Relaxed structures from a DFT study of gaseous Ru(C2H4)(CO)2; name: dicarbonyl(ethylene)ruthenium

They can include metastable forms and fragments. An ion may have rearranged or come apart. Learned potentials proposed many of the starting structures.

The neutral form of Ru(C2H4)(CO)2 (4 C, 4 H, 2 O and 1 Ru atoms, singlet), relaxed in ωB97X-D3(BJ):
11
pbc="F F F"
Ru 0.889 0.158 -0.264
C -0.797 -0.867 0.498
C 0.055 -0.56 1.585
H -0.805 -1.872 0.08
H -1.729 -0.331 0.355
H -0.213 0.221 2.289
H 0.685 -1.345 2.003
C -0.021 1.679 -0.511
O -0.637 2.641 -0.633
C 1.233 0.174 -2.132
O 1.34 0.101 -3.269

The cation of Ru(C2H4)(CO)2 (4 C, 4 H, 2 O and 1 Ru atoms, charge +1, doublet), relaxed in ωB97X-D3(BJ):
11
pbc="F F F"
Ru -0.707 -0.29 0.361
C 0.206 0.867 -1.379
C 0.516 1.544 -0.234
H -0.67 1.136 -1.966
H 0.926 0.213 -1.861
H 1.491 1.449 0.233
H -0.109 2.364 0.115
C 0.774 -1.362 0.595
O 1.701 -1.998 0.721
C -1.771 -1.586 1.409
O -2.356 -2.335 2.007

The anion of Ru(C2H4)(CO)2 (4 C, 4 H, 2 O and 1 Ru atoms, charge -1, doublet), relaxed in ωB97X-D3(BJ):
11
pbc="F F F"
Ru -0.259 -0.544 0.222
C 0.332 0.986 -1.147
C 0.768 1.329 0.2
H 1.086 0.701 -1.882
H -0.479 1.561 -1.595
H 0.27 2.15 0.716
H 1.834 1.288 0.429
C -1.17 -1.898 -0.714
O -1.733 -2.745 -1.279
C -0.306 -1.204 1.983
O -0.345 -1.625 3.067
